Relaxed structures: P6/mmm ScB2(0001) on P63/mmc Mg(0001)

1 cell of ScB2(0001) on 1 of Mg(0001), with [2-1-10] along [11-20]; the film is strained by −0.1% and −0.1% in the plane and +0.1% along its normal. The learned potential PET-MAD placed the film on the substrate, for up to three pairs of terminations. DFT then relaxed up to 6 Å on each side of the interface, with the rest of the substrate held and the rest of the film rigid, and the same atoms of each slab alone.

The interface (8 B, 5 Mg and 4 Sc atoms), relaxed in r2SCAN+rVV10:
17
Lattice="3.1418 0 0 -1.5709 2.7208 0 0 0 38.4" pbc="T T F"
Mg 1.571 0.907 7.057
Mg 0.001 1.813 9.674
Mg 1.571 0.907 12.271
Mg 0.008 1.801 14.821
Mg 1.56 0.895 17.436
B -0.012 1.801 19.081
B 1.556 2.71 19.095
Sc 1.557 0.895 20.806
B -0.012 1.801 22.57
B 1.557 2.709 22.57
Sc 1.558 0.894 24.329
B -0.013 1.801 26.096
B 1.558 2.708 26.096
Sc 1.558 0.896 27.849
B -0.015 1.799 29.636
B 1.554 2.707 29.637
Sc 1.552 0.897 31.346

The strained slab of P6/mmm ScB2(0001) alone (8 B and 4 Sc atoms), relaxed in r2SCAN+rVV10:
12
Lattice="3.1418 0 0 -1.5709 2.7208 0 0 0 25.6" pbc="T T F"
B -0.027 1.809 6.718
B 1.584 2.694 6.719
Sc 1.564 0.891 8.319
B -0.01 1.8 10.139
B 1.567 2.704 10.139
Sc 1.564 0.891 11.883
B -0.007 1.798 13.65
B 1.564 2.705 13.65
Sc 1.564 0.893 15.404
B -0.009 1.797 17.19
B 1.56 2.705 17.192
Sc 1.558 0.895 18.9
